Relaxed structures: Pn-3m SiC2N4(111) on Pnnm FeP2(010)

1 cell of SiC2N4(111) on 6 of FeP2(010), with [01-1] along [103]; the film is strained by +4.8% and +0.0% in the plane and −4.7% along its normal. The learned potential PET-MAD placed the film on the substrate, for up to three pairs of terminations. DFT then relaxed up to 6 Å on each side of the interface, with the rest of the substrate held and the rest of the film rigid, and the same atoms of each slab alone.

The interface (20 C, 48 Fe, 40 N, 96 P and 10 Si atoms), relaxed in r2SCAN+rVV10:
214
Lattice="8.1323 4.9182 0 -8.1323 4.9182 0 0 0 53.76" pbc="T T F"
P -5.42 4.105 7.25
P -2.709 4.105 7.25
P 0.001 4.105 7.25
P 2.712 4.105 7.25
P 5.423 4.105 7.25
P 0.001 9.023 7.25
Fe -4.067 2.541 8.084
Fe -1.356 2.541 8.084
Fe 1.354 2.541 8.084
Fe 4.065 2.54 8.084
Fe -1.356 7.459 8.084
Fe 1.354 7.459 8.084
P 0.001 0.899 8.696
P -5.421 5.817 8.696
P -2.71 5.817 8.696
P 0.001 5.817 8.696
P 2.711 5.817 8.696
P 5.422 5.817 8.696
P -4.066 3.309 10.067
P -1.356 3.309 10.067
P 1.355 3.309 10.067
P 4.066 3.309 10.067
P -1.356 8.227 10.067
P 1.355 8.227 10.067
Fe 0.001 0.005 10.783
Fe -5.421 4.923 10.783
Fe -2.71 4.923 10.783
Fe 0.001 4.923 10.783
Fe 2.712 4.923 10.783
Fe 5.422 4.923 10.783
P -1.354 1.607 11.512
P 1.356 1.606 11.512
P -4.065 6.525 11.512
P -1.354 6.525 11.512
P 1.356 6.525 11.512
P 4.067 6.525 11.512
P -5.422 4.078 12.838
P -2.711 4.078 12.838
P 0 4.078 12.838
P 2.711 4.078 12.838
P 5.422 4.078 12.838
P 0 8.996 12.838
Fe -4.066 2.459 13.573
Fe -1.355 2.459 13.573
Fe 1.355 2.459 13.573
Fe 4.066 2.459 13.573
Fe -1.355 7.377 13.573
Fe 1.355 7.377 13.573
P 0 0.84 14.307
P -5.422 5.758 14.307
P -2.711 5.758 14.307
P 0 5.758 14.307
P 2.711 5.758 14.307
P 5.422 5.758 14.307
P -4.066 3.299 15.649
P -1.355 3.299 15.649
P 1.355 3.299 15.649
P 4.066 3.299 15.649
P -1.355 8.217 15.649
P 1.355 8.217 15.649
Fe 0 0 16.383
Fe -5.421 4.918 16.383
Fe -2.711 4.918 16.383
Fe 0 4.918 16.383
Fe 2.711 4.918 16.383
Fe 5.422 4.918 16.383
P -1.355 1.619 17.118
P 1.355 1.619 17.118
P -4.066 6.537 17.118
P -1.355 6.537 17.118
P 1.355 6.537 17.118
P 4.066 6.537 17.118
P -5.422 4.078 18.459
P -2.711 4.078 18.459
P 0 4.078 18.459
P 2.711 4.078 18.459
P 5.422 4.078 18.459
P 0 8.996 18.459
Fe -4.066 2.459 19.194
Fe -1.355 2.459 19.194
Fe 1.355 2.459 19.194
Fe 4.066 2.459 19.194
Fe -1.355 7.377 19.194
Fe 1.355 7.377 19.194
P 0 0.84 19.928
P -5.422 5.758 19.928
P -2.711 5.758 19.928
P 0 5.758 19.928
P 2.711 5.758 19.928
P 5.422 5.758 19.928
P -4.066 3.299 21.27
P -1.355 3.299 21.27
P 1.355 3.299 21.27
P 4.066 3.299 21.27
P -1.355 8.217 21.27
P 1.355 8.217 21.27
Fe 0 0 22.005
Fe -5.421 4.918 22.005
Fe -2.711 4.918 22.005
Fe 0 4.918 22.005
Fe 2.711 4.918 22.005
Fe 5.422 4.918 22.005
P -1.355 1.619 22.739
P 1.355 1.619 22.739
P -4.066 6.537 22.739
P -1.355 6.537 22.739
P 1.355 6.537 22.739
P 4.066 6.537 22.739
P -5.424 4.064 24.079
P -2.708 4.06 24.073
P -0.006 4.058 24.064
P 2.718 4.063 24.075
P 5.417 4.059 24.067
P 0.004 8.983 24.073
Fe -1.357 2.445 24.82
Fe 1.357 2.449 24.821
Fe -4.067 7.364 24.826
Fe -1.352 7.378 24.803
Fe 1.356 7.374 24.822
Fe 4.064 7.366 24.836
P -0.003 0.84 25.536
P 5.421 5.746 25.527
P -5.418 5.758 25.541
P -2.702 5.759 25.526
P -0.008 5.758 25.514
P 2.708 5.758 25.537
P 1.354 3.347 26.849
P -4.064 3.339 26.909
P -1.362 3.282 26.927
P -1.349 8.204 26.885
P 1.352 8.219 26.943
P 4.059 3.274 26.95
Fe -0.017 0.064 27.549
Fe 5.433 4.937 27.512
Fe -2.7 4.964 27.502
Fe -0.008 4.957 27.483
Fe 2.693 4.972 27.533
Fe -5.407 4.989 27.558
P 1.354 1.62 28.214
P 4.073 6.5 28.319
P -1.402 1.571 28.45
P -1.339 6.535 28.389
P 1.299 6.486 28.418
P -4 6.496 28.476
N 1.359 2.362 29.711
Si 4.195 7.005 30.558
N -3.025 3.481 30.801
C 1.187 2.232 30.91
C -2.492 4.537 31.042
N -2.114 8.419 30.968
C 5.469 4.567 31.115
N -1.92 5.574 31.242
N 4.916 5.635 31.261
N 2.696 7.252 31.304
C 1.49 7.201 31.41
N 0.304 7.194 31.607
Si -1.374 7.092 31.733
N 1.019 2.216 32.094
N -1.825 7.219 33.346
Si 1.033 2.213 33.791
N -0.561 2.011 34.326
N 1.673 3.693 34.321
N -6.156 5.823 34.313
C -1.733 2.216 34.541
C -5.801 4.688 34.535
C 2.335 4.683 34.544
C -1.737 7.154 34.541
N -2.879 2.512 34.793
N -5.497 3.543 34.809
N 3.059 5.619 34.809
Si 3.64 7.159 35.309
N -1.686 7.142 35.739
N 3.644 7.154 36.988
Si -1.681 7.135 37.419
N -0.665 5.841 37.926
N -3.293 6.848 37.935
N -1.114 8.679 37.923
C -0.38 4.688 38.188
C -4.444 7.134 38.195
C 3.684 7.154 38.194
C -0.376 9.601 38.198
N 2.542 2.512 38.447
N 0.348 0.701 38.462
N -0.076 3.543 38.462
Si 0.929 2.241 38.962
N 3.735 7.142 39.392
N 0.933 2.236 40.641
Si 3.741 7.135 41.072
N -3.824 3.761 41.577
N 4.757 5.841 41.58
N 2.129 6.848 41.588
C 0.973 2.236 41.847
C 5.042 4.688 41.842
C 0.978 7.134 41.848
C -3.087 4.683 41.851
N 5.385 3.546 42.026
N -0.195 7.355 42.026
N -2.431 5.678 42.06
Si -1.79 7.166 42.645
N 0.972 2.243 43.055
N -1.885 7.3 44.279
Si 1.502 1.766 44.578
C -5.32 4.108 44.692
N -5.784 5.205 44.672
N 3.213 7.869 44.745
Si 4.245 6.605 44.825
N -2.305 2.009 45.092
C 3.049 4.047 45.099
N 3.661 5.111 45.077
N 2.495 3.002 45.199
C -1.113 1.791 45.265
C -1.54 6.899 45.426
N 0.048 1.639 45.505
N -1.296 6.591 46.532

The strained slab of Pn-3m SiC2N4(111) alone (20 C, 40 N and 10 Si atoms), relaxed in r2SCAN+rVV10:
70
Lattice="8.1323 4.9182 0 -8.1323 4.9182 0 0 0 28.8" pbc="T T F"
N -2.803 6.104 6.63
C -3.293 5.024 6.739
N -0.302 7.441 6.704
N -3.885 3.961 6.788
N -0.195 4.292 6.835
N 2.079 7.095 6.809
C 0.87 7.253 6.784
N 5.5 3.873 7.018
C 5.085 4.982 7.045
N 4.698 6.141 7.034
Si 3.665 7.384 6.961
C 0.355 3.337 7.265
Si -1.86 7.307 7.365
N 0.961 2.292 7.725
N -1.804 7.075 8.993
Si 1.001 2.169 9.382
N -6.187 5.739 9.913
N -0.58 1.931 10.05
N 1.661 3.609 10.083
C -1.756 2.151 10.198
C -5.824 4.623 10.192
C 2.311 4.618 10.201
C -1.761 7.089 10.197
N -2.903 2.447 10.45
N -5.521 3.478 10.466
N 3.036 5.554 10.465
Si 3.617 7.094 10.966
N -1.71 7.077 11.395
N 3.621 7.089 12.644
Si -1.704 7.07 13.076
N -0.688 5.777 13.583
N -3.316 6.783 13.591
N -1.137 8.614 13.58
C -0.403 4.623 13.845
C -4.467 7.069 13.851
C 3.661 7.089 13.851
C -0.4 9.536 13.854
N 0.325 0.636 14.119
N 2.519 2.447 14.103
N -0.099 3.478 14.119
Si 0.906 2.176 14.619
N 3.712 7.077 15.049
N 0.91 2.171 16.298
Si 3.718 7.07 16.729
N -3.848 3.696 17.233
N 4.733 5.776 17.236
N 2.105 6.783 17.245
C 0.95 2.171 17.504
C -3.11 4.618 17.508
C 5.019 4.623 17.498
C 0.955 7.069 17.505
N 5.361 3.481 17.683
N -2.454 5.613 17.716
N -0.219 7.29 17.682
Si -1.814 7.101 18.302
N 0.949 2.178 18.711
N -1.909 7.234 19.936
Si 1.478 1.701 20.234
C -5.344 4.043 20.349
N -5.808 5.14 20.329
N 3.189 7.803 20.401
Si 4.221 6.54 20.481
N -2.328 1.944 20.748
N 3.637 5.046 20.734
C 3.025 3.982 20.756
C -1.136 1.726 20.922
N 2.472 2.937 20.855
C -1.564 6.834 21.083
N 0.025 1.575 21.162
N -1.32 6.526 22.188
